Relaxed surfaces of SbHfSc7W11O48 (P1)

Miller indices refer to the conventional cell with roughly a = 9.7 Å, b = 13.4 Å, c = 9.6 Å, alpha = 90.0°, beta = 90.0°, gamma = 90.0°. A slab's termination, or an adsorbate's site, needn't be the most stable one. Unless it was free, the lattice is the bulk crystal's, which may come from another functional.

A (010) slab (1 Hf, 48 O, 1 Sb, 7 Sc and 11 W atoms), relaxed in r2SCAN with the first 28 atoms held:
68
Lattice="9.6156 0 0 0.0076 9.723 0 0 0 28.0786" pbc="T T F"
O 6.214 6.162 11.486
O 3.697 1.156 11.574
O 5.681 3.339 11.929
O 4.038 8.016 11.969
Hf 7.221 4.534 12.276
Sc 2.51 9.475 12.271
O 0.794 0.953 12.558
O 8.899 5.767 12.592
W 1.046 6.096 12.622
W 8.666 1.197 12.652
O 1.318 7.81 12.943
O 8.342 2.931 13.006
O 7.975 0.164 13.913
O 1.814 5.104 13.879
O 3.062 0.163 14.245
O 6.578 5.058 14.165
O 3.507 2.914 15.129
O 6.161 7.787 15.12
O 5.59 0.931 15.46
W 3.832 1.198 15.46
O 4.119 5.804 15.547
W 5.862 6.078 15.458
Sc 2.425 4.579 15.786
Sc 7.254 9.458 15.811
O 0.809 3.284 16.133
O 8.854 8.158 16.225
O 8.357 1.316 16.567
O 1.272 6.138 16.567
O 7.805 4.597 7.614
O 1.743 9.611 7.635
O 1.494 6.87 8.415
O 8.422 1.937 8.458
O 0.803 4.084 8.658
W 8.668 3.688 8.772
W 1.035 8.576 8.796
O 8.847 8.812 8.794
Sc 7.328 0.391 9.225
Sc 2.393 5.21 9.21
O 5.781 1.674 9.369
O 4.092 6.479 9.53
O 3.54 3.677 9.767
O 6.02 8.575 9.867
O 8.051 4.122 10.432
O 1.704 8.996 10.409
Sb 4.637 2.441 10.614
W 5.087 7.329 10.708
O 7.926 0.739 11.121
O 1.739 5.644 11.065
O 3.182 0.739 17.047
O 6.607 5.614 16.993
W 9.42 2.486 17.376
W 0.272 7.333 17.421
O 3.165 4.142 17.698
O 6.461 9.01 17.694
O 8.451 3.675 18.28
O 1.288 8.508 18.294
O 0.843 1.616 18.515
O 8.861 6.485 18.59
Sc 2.538 0.372 18.879
Sc 7.163 5.228 18.869
W 3.831 3.728 19.309
O 5.629 4.008 19.325
W 5.852 8.58 19.324
O 4.066 8.891 19.415
O 3.415 2.009 19.693
O 6.24 6.843 19.658
O 3.092 4.745 20.465
O 6.658 9.56 20.468

A (010) slab (1 Hf, 48 O, 1 Sb, 7 Sc and 11 W atoms), relaxed in r2SCAN with the first 27 atoms held:
68
Lattice="9.6156 0 0 0.0076 9.723 0 0 0 28.1191" pbc="T T F"
O 8.393 3.673 11.532
O 1.297 8.497 11.537
O 0.799 1.646 11.877
O 8.839 6.52 11.958
Sc 2.403 0.36 12.341
Sc 7.227 5.207 12.321
O 5.564 3.98 12.515
W 3.807 3.745 12.633
W 5.832 8.584 12.668
O 4.085 8.887 12.679
O 3.459 2.045 13.005
O 6.121 6.856 12.966
O 3.14 4.812 13.878
O 6.628 9.561 13.914
O 7.852 4.682 14.221
O 1.675 9.641 14.206
O 8.47 1.989 15.154
O 1.383 6.908 15.15
O 0.769 4.074 15.446
W 8.663 3.717 15.467
W 1.026 8.605 15.501
O 8.886 8.825 15.632
Sc 7.222 0.41 15.82
Sc 2.496 5.214 15.817
O 5.775 1.782 16.049
O 4.102 6.546 16.209
O 3.49 3.689 16.574
O 6.596 5.071 7.639
O 2.992 0.213 7.686
O 6.237 7.8 8.431
O 3.409 2.942 8.455
O 5.59 0.907 8.716
W 3.802 1.212 8.813
O 4.042 5.779 8.764
W 5.836 6.073 8.797
Sc 2.498 4.575 9.229
Sc 7.119 9.43 9.243
O 0.796 3.316 9.504
O 8.818 8.195 9.587
O 8.364 1.3 9.813
O 1.213 6.136 9.822
O 6.497 5.662 10.41
O 3.209 0.797 10.452
W 9.388 2.473 10.678
W 0.241 7.323 10.727
O 3.05 4.197 11.095
O 6.493 9.064 11.096
O 6.068 8.576 16.663
O 1.801 9.1 17.019
O 8.015 4.2 17.082
Sb 4.635 2.467 17.374
W 5.084 7.343 17.457
O 1.611 5.727 17.696
O 7.995 0.852 17.76
O 6.149 6.176 18.336
O 3.698 1.2 18.361
O 5.694 3.405 18.626
O 4.019 8.109 18.631
Hf 7.317 4.54 18.871
Sc 2.404 9.505 18.862
W 1.026 6.143 19.328
O 0.818 0.963 19.387
W 8.652 1.23 19.372
O 8.834 5.776 19.448
O 1.397 7.87 19.661
O 8.244 2.98 19.774
O 7.913 0.196 20.512
O 1.869 5.178 20.458
